Relaxed surfaces of SrNiSi3 (I4mm)

Miller indices refer to the conventional cell with roughly a = 4.2 Å, c = 9.8 Å. A slab's termination, or an adsorbate's site, needn't be the most stable one. Unless it was free, the lattice is the bulk crystal's, which may come from another functional.

A (100) slab (4 Ni, 12 Si and 4 Sr atoms), relaxed in r2SCAN:
20
Lattice="4.1755 0 0 0 9.7639 0 0 0 21.6632" pbc="T T F"
Sr 0 9.744 7.551
Si 0 5.852 7.697
Si 2.088 7.255 7.73
Si 2.088 2.494 7.842
Ni 0 3.528 7.876
Si 2.088 0.923 9.742
Si 0 2.406 9.784
Sr 2.088 4.887 9.848
Si 0 7.29 9.773
Ni 2.088 8.321 9.79
Sr 0 0.005 11.815
Si 2.088 2.408 11.89
Ni 0 3.439 11.873
Si 0 5.805 11.921
Si 2.088 7.288 11.879
Si 0 7.376 13.821
Ni 2.088 8.41 13.787
Si 0 2.373 13.933
Si 2.088 0.97 13.966
Sr 2.088 4.862 14.112

A (100) slab with H added as an adsorbate (1 H, 8 Ni, 24 Si and 8 Sr atoms), relaxed in r2SCAN with the first 20 atoms held:
41
Lattice="8.3509 0 0 0 9.7639 0 0 0 21.6632" pbc="T T F"
Sr 0 9.744 6.301
Sr 4.175 9.744 6.301
Si 0 5.852 6.447
Si 4.175 5.852 6.447
Si 2.088 7.255 6.48
Si 6.263 7.255 6.48
Si 2.088 2.494 6.592
Si 6.263 2.494 6.592
Ni 0 3.528 6.626
Ni 4.175 3.528 6.626
Si 2.088 0.923 8.492
Si 6.263 0.923 8.492
Si 0 2.406 8.534
Si 4.175 2.406 8.534
Si 0 7.29 8.523
Si 4.175 7.29 8.523
Ni 2.088 8.321 8.54
Ni 6.263 8.321 8.54
Sr 2.088 4.887 8.598
Sr 6.263 4.887 8.598
Sr 0 0.007 10.579
Sr 4.175 0.02 10.581
Ni 0 3.427 10.641
Ni 4.175 3.449 10.63
Si 2.085 7.303 10.636
Si 6.266 7.303 10.636
Si 2.104 2.418 10.682
Si 6.247 2.418 10.682
Si 0 5.777 10.699
Si 4.175 5.799 10.67
Ni 2.092 8.422 12.537
Ni 6.259 8.422 12.537
Si 0 2.35 12.642
Si 0 7.378 12.597
Si 4.175 7.375 12.585
Si 2.126 0.978 12.741
Si 6.225 0.978 12.741
Si 4.175 2.404 12.704
Sr 2.1 4.902 12.879
Sr 6.251 4.902 12.879
H 0 3.346 13.846

A (100) slab with H added as an adsorbate (1 H, 8 Ni, 24 Si and 8 Sr atoms), relaxed in r2SCAN with the first 20 atoms held:
41
Lattice="8.3509 0 0 0 9.7639 0 0 0 21.6632" pbc="T T F"
Sr 0 9.744 6.301
Sr 4.175 9.744 6.301
Si 0 5.852 6.447
Si 4.175 5.852 6.447
Si 2.088 7.255 6.48
Si 6.263 7.255 6.48
Si 2.088 2.494 6.592
Si 6.263 2.494 6.592
Ni 0 3.528 6.626
Ni 4.175 3.528 6.626
Si 2.088 0.923 8.492
Si 6.263 0.923 8.492
Si 0 2.406 8.534
Si 4.175 2.406 8.534
Si 0 7.29 8.523
Si 4.175 7.29 8.523
Ni 2.088 8.321 8.54
Ni 6.263 8.321 8.54
Sr 2.088 4.887 8.598
Sr 6.263 4.887 8.598
Sr 0 0.049 10.567
Sr 4.175 0.004 10.583
Ni 0 3.424 10.627
Ni 4.175 3.452 10.626
Si 4.175 5.806 10.632
Si 2.004 7.289 10.623
Si 6.348 7.29 10.623
Si 2.096 2.412 10.671
Si 6.255 2.412 10.672
Si 0 5.748 10.68
Si 0 7.394 12.544
Ni 2.074 8.416 12.517
Ni 6.277 8.416 12.517
Si 4.175 7.461 12.621
Si 2.079 0.986 12.72
Si 6.272 0.985 12.72
Si 0 2.4 12.731
Si 4.175 2.401 12.704
Sr 2.086 4.86 12.864
Sr 6.265 4.86 12.864
H 4.175 6.196 13.562

A (100) slab with H added as an adsorbate (1 H, 8 Ni, 24 Si and 8 Sr atoms), relaxed in r2SCAN with the first 20 atoms held:
41
Lattice="8.3509 0 0 0 9.7639 0 0 0 21.6632" pbc="T T F"
Sr 0 9.744 6.301
Sr 4.175 9.744 6.301
Si 0 5.852 6.447
Si 4.175 5.852 6.447
Si 2.088 7.255 6.48
Si 6.263 7.255 6.48
Si 2.088 2.494 6.592
Si 6.263 2.494 6.592
Ni 0 3.528 6.626
Ni 4.175 3.528 6.626
Si 2.088 0.923 8.492
Si 6.263 0.923 8.492
Si 0 2.406 8.534
Si 4.175 2.406 8.534
Si 0 7.29 8.523
Si 4.175 7.29 8.523
Ni 2.088 8.321 8.54
Ni 6.263 8.321 8.54
Sr 2.088 4.887 8.598
Sr 6.263 4.887 8.598
Sr 4.18 0.017 10.566
Sr 8.347 0.017 10.566
Si 2.088 2.424 10.579
Si 6.263 7.304 10.631
Si 6.263 2.4 10.681
Ni 0.017 3.418 10.65
Ni 4.158 3.418 10.65
Si 0.001 5.788 10.691
Si 4.174 5.788 10.691
Si 2.088 7.313 10.653
Ni 6.263 8.405 12.542
Si 4.182 7.372 12.59
Si 8.345 7.372 12.59
Ni 2.088 8.46 12.577
Si 2.088 0.978 12.736
Si 6.263 0.953 12.716
Si 0.005 2.362 12.739
Si 4.17 2.362 12.739
Sr 2.088 4.845 12.889
Sr 6.263 4.861 12.884
H 2.088 9.463 13.84
